Relaxed structures: Ibam SiS2(110) on Fm-3m HfO2(110)

3 cells of SiS2(110) on 5 of HfO2(110), with [1-11] along [1-1-2]; the film is strained by +2.0% and −3.6% in the plane and +0.7% along its normal. The learned potential PET-MAD placed the film on the substrate, for up to three pairs of terminations. DFT then relaxed up to 6 Å on each side of the interface, with the rest of the substrate held and the rest of the film rigid, and the same atoms of each slab alone.

The interface (55 Hf, 110 O, 48 S and 24 Si atoms), relaxed in r2SCAN+rVV10:
237
Lattice="3.5624 5.0379 0 -10.6871 10.0759 0 0 0 51.84" pbc="T T F"
O -1.781 3.824 6.748
O 1.782 3.824 6.748
O -8.905 8.862 6.748
O -5.343 8.862 6.748
O -1.781 8.862 6.748
O -5.343 6.25 6.75
O -1.781 6.25 6.75
O 1.782 6.25 6.75
O -8.905 11.287 6.75
O -5.343 11.287 6.75
Hf -3.561 5.034 7.005
Hf 0.001 5.034 7.005
Hf -7.124 10.072 7.005
Hf -3.561 10.072 7.005
Hf -7.124 15.11 7.005
Hf -1.779 2.517 8.403
Hf -5.342 7.555 8.403
Hf -1.779 7.554 8.403
Hf -8.904 12.592 8.403
Hf -5.342 12.592 8.403
O 0.001 1.262 8.575
O -3.56 3.763 8.574
O 0.002 3.763 8.574
O -3.561 6.3 8.575
O 0.001 6.3 8.575
O -7.123 8.801 8.574
O -3.56 8.801 8.574
O -7.124 11.338 8.575
O -3.561 11.338 8.575
O -7.123 13.839 8.574
Hf -0.001 0 10.427
O -1.781 3.783 10.354
O 1.782 3.783 10.354
Hf -3.563 5.038 10.427
Hf -0.001 5.038 10.427
O -5.343 6.3 10.355
O -1.78 6.3 10.355
O 1.782 6.3 10.355
O -8.905 8.821 10.354
O -5.343 8.821 10.354
O -1.781 8.821 10.354
Hf -7.126 10.076 10.427
Hf -3.563 10.076 10.427
O -8.905 11.338 10.355
O -5.343 11.338 10.355
O 0 1.26 12.14
Hf -1.781 2.519 12.14
Hf 1.781 2.519 12.14
O -3.562 3.779 12.14
O 0 3.779 12.14
O -3.562 6.297 12.14
O 0 6.297 12.14
Hf -5.344 7.557 12.14
Hf -1.781 7.557 12.14
O -7.125 8.816 12.14
O -3.562 8.816 12.14
O -7.125 11.335 12.14
O -3.562 11.335 12.14
Hf -5.343 12.595 12.14
O -7.125 13.854 12.14
Hf 0 0 13.921
O -1.781 3.779 13.921
O 1.781 3.779 13.921
Hf -3.562 5.038 13.921
Hf 0 5.038 13.921
O -5.344 6.297 13.921
O -1.781 6.297 13.921
O 1.781 6.297 13.921
O -8.906 8.816 13.921
O -5.344 8.816 13.921
O -1.781 8.816 13.921
Hf -7.125 10.076 13.921
Hf -3.562 10.076 13.921
O -8.906 11.335 13.921
O -5.343 11.335 13.921
O 0 1.26 15.703
Hf -1.781 2.519 15.703
Hf 1.781 2.519 15.703
O -3.562 3.779 15.703
O 0 3.779 15.703
O -3.562 6.297 15.703
O 0 6.297 15.703
Hf -5.344 7.557 15.703
Hf -1.781 7.557 15.703
O -7.125 8.816 15.703
O -3.562 8.816 15.703
O -7.125 11.335 15.703
O -3.562 11.335 15.703
Hf -5.343 12.595 15.703
O -7.125 13.854 15.703
Hf 0 0 17.484
O -1.781 3.779 17.484
O 1.781 3.779 17.484
Hf -3.562 5.038 17.484
Hf 0 5.038 17.484
O -5.344 6.297 17.484
O -1.781 6.297 17.484
O 1.781 6.297 17.484
O -8.906 8.816 17.484
O -5.344 8.816 17.484
O -1.781 8.816 17.484
Hf -7.125 10.076 17.484
Hf -3.562 10.076 17.484
O -8.906 11.335 17.484
O -5.343 11.335 17.484
O 0 1.26 19.265
Hf -1.781 2.519 19.265
Hf 1.781 2.519 19.265
O -3.562 3.779 19.265
O 0 3.779 19.265
O -3.562 6.297 19.265
O 0 6.297 19.265
Hf -5.344 7.557 19.265
Hf -1.781 7.557 19.265
O -7.125 8.816 19.265
O -3.562 8.816 19.265
O -7.125 11.335 19.265
O -3.562 11.335 19.265
Hf -5.343 12.595 19.265
O -7.125 13.854 19.265
Hf -3.562 5.003 20.964
Hf 0 5.002 20.969
O -5.339 6.017 20.987
O -1.783 6.026 21.008
O 1.779 6.022 20.994
Hf -7.124 10.039 20.966
Hf -3.564 10.048 20.965
O -8.903 11.058 20.986
O -5.347 11.061 20.998
Hf -7.124 15.088 20.96
O -1.773 3.511 21.111
O 1.768 3.511 21.115
O -5.352 8.546 21.111
O -8.898 8.55 21.108
O -1.778 8.551 21.115
O 0.011 1.636 22.889
O -3.545 4.13 22.892
O -0.006 4.131 22.91
O -3.569 6.672 22.924
O -0.002 6.673 22.916
O -7.12 9.161 22.9
O -3.583 9.159 22.879
O -7.134 11.711 22.909
O -3.557 11.704 22.881
O -7.123 14.201 22.872
Hf -1.782 2.805 23.141
Hf 1.786 2.799 23.136
Hf -5.347 7.842 23.146
Hf -1.782 7.823 23.121
Hf -5.347 12.869 23.124
Hf 0.009 0.323 24.439
Hf -3.569 10.401 24.44
Hf -3.561 5.356 24.473
Hf -0.008 5.364 24.481
Hf -7.133 10.398 24.473
O -1.794 4.077 24.743
O 1.814 4.077 24.719
O 1.793 6.498 24.741
O -8.925 9.116 24.705
O -5.335 9.115 24.742
O -1.79 9.115 24.678
O -5.333 11.533 24.74
O -5.368 6.498 24.772
O -1.776 6.494 24.777
O -8.912 11.538 24.777
S 1.069 5.239 27.339
S -6.974 10.347 27.312
S -4.605 5.198 27.377
S 0.629 1.826 28.415
S -3.957 11.98 28.364
S -1.728 6.975 28.572
Si -6.754 8.871 28.834
Si -8.029 11.398 28.836
Si 1.379 3.776 28.861
Si -5.517 6.397 28.882
Si 0.252 6.328 28.984
Si -0.837 8.866 28.994
S -7.262 13.345 29.213
S -4.737 8.344 29.271
S -2.418 3.18 29.42
S -7.715 9.971 30.397
S 0.563 4.868 30.511
S -5.304 5.029 30.513
S 0.139 1.699 32.148
S -4.609 11.778 32.148
S -2.224 6.745 32.153
S -2.763 3.408 33.3
S -5.137 8.445 33.3
S -7.512 13.483 33.3
Si -0.76 2.818 33.732
Si -1.957 5.337 33.734
Si -3.135 7.856 33.732
Si -10.269 10.374 33.734
Si -4.331 10.374 33.734
Si -5.51 12.894 33.732
S 0.045 4.746 34.169
S -8.267 9.784 34.169
S -2.33 9.784 34.169
S -0.498 1.405 35.31
S -2.873 6.443 35.31
S -5.248 11.481 35.31
S -5.721 8.04 36.999
S 0.216 8.04 36.999
S -8.096 13.078 36.999
S -0.324 4.701 38.145
S -8.636 9.739 38.145
S -2.699 9.739 38.145
Si -4.259 4.111 38.577
Si 1.678 4.111 38.577
Si -5.455 6.63 38.579
Si 0.482 6.63 38.579
Si -6.634 9.149 38.577
Si -7.83 11.668 38.579
S -3.454 6.039 39.014
S 2.484 6.039 39.014
S -5.829 11.077 39.014
S -6.371 7.737 40.155
S -0.434 7.737 40.155
S -8.746 12.774 40.155
S -0.963 4.495 41.894
S -9.275 9.532 41.894
S -3.338 9.532 41.894
S -3.805 6.229 43.195
S 2.132 6.229 43.195
S -6.18 11.267 43.195
Si -0.598 3.136 43.5
Si -1.771 5.656 43.493
Si -2.973 8.174 43.5
Si -10.084 10.694 43.493
Si -4.146 10.694 43.493
Si -5.348 13.212 43.5
S 1.429 2.56 43.822
S -6.883 7.598 43.822
S -0.946 7.598 43.822
S -1.412 4.294 45.097
S -9.724 9.332 45.097
S -3.787 9.332 45.097

The strained slab of Ibam SiS2(110) alone (48 S and 24 Si atoms), relaxed in r2SCAN+rVV10:
72
Lattice="3.5624 5.0379 0 -10.6871 10.0759 0 0 0 32" pbc="T T F"
S -4.804 5.121 7.069
S 1.131 5.121 7.068
S -7.18 10.159 7.069
S 0.673 1.818 8.336
S -1.702 6.855 8.336
S -4.074 11.894 8.336
Si 1.494 3.762 8.669
Si -5.609 6.279 8.667
Si 0.326 6.279 8.666
Si -6.816 8.8 8.669
Si -0.88 8.799 8.669
Si -7.986 11.318 8.666
S -2.408 3.189 8.974
S -4.781 8.226 8.974
S -7.158 13.264 8.973
S 0.684 4.918 10.273
S -7.626 9.957 10.273
S -1.688 9.956 10.274
S 0.157 1.703 11.998
S -2.219 6.74 11.998
S -4.594 11.778 11.998
S -2.751 3.406 13.146
S -5.126 8.444 13.146
S -7.501 13.482 13.146
Si -0.749 2.816 13.578
Si -1.945 5.335 13.58
Si -3.124 7.854 13.578
Si -10.258 10.373 13.58
Si -4.32 10.373 13.58
Si -5.499 12.892 13.578
S 0.056 4.744 14.015
S -8.256 9.782 14.015
S -2.319 9.782 14.015
S -0.487 1.404 15.157
S -2.861 6.442 15.157
S -5.236 11.48 15.157
S -5.71 8.039 16.845
S 0.227 8.039 16.845
S -8.085 13.077 16.845
S -0.313 4.7 17.991
S -8.625 9.738 17.991
S -2.687 9.738 17.991
Si -4.248 4.11 18.423
Si 1.689 4.11 18.423
Si -5.444 6.629 18.425
Si 0.493 6.629 18.425
Si -6.623 9.148 18.423
Si -7.819 11.666 18.425
S -3.443 6.038 18.86
S 2.495 6.038 18.86
S -5.817 11.076 18.86
S -6.36 7.735 20.001
S -0.423 7.735 20.001
S -8.735 12.773 20.001
S -0.952 4.493 21.74
S -9.264 9.531 21.74
S -3.327 9.531 21.74
S -3.794 6.228 23.041
S 2.144 6.228 23.041
S -6.169 11.266 23.041
Si -0.587 3.135 23.346
Si -1.76 5.655 23.339
Si -2.962 8.173 23.346
Si -10.072 10.693 23.339
Si -4.135 10.693 23.339
Si -5.336 13.211 23.346
S 1.44 2.559 23.668
S -6.872 7.596 23.668
S -0.935 7.597 23.668
S -1.401 4.293 24.943
S -9.713 9.331 24.943
S -3.776 9.331 24.943
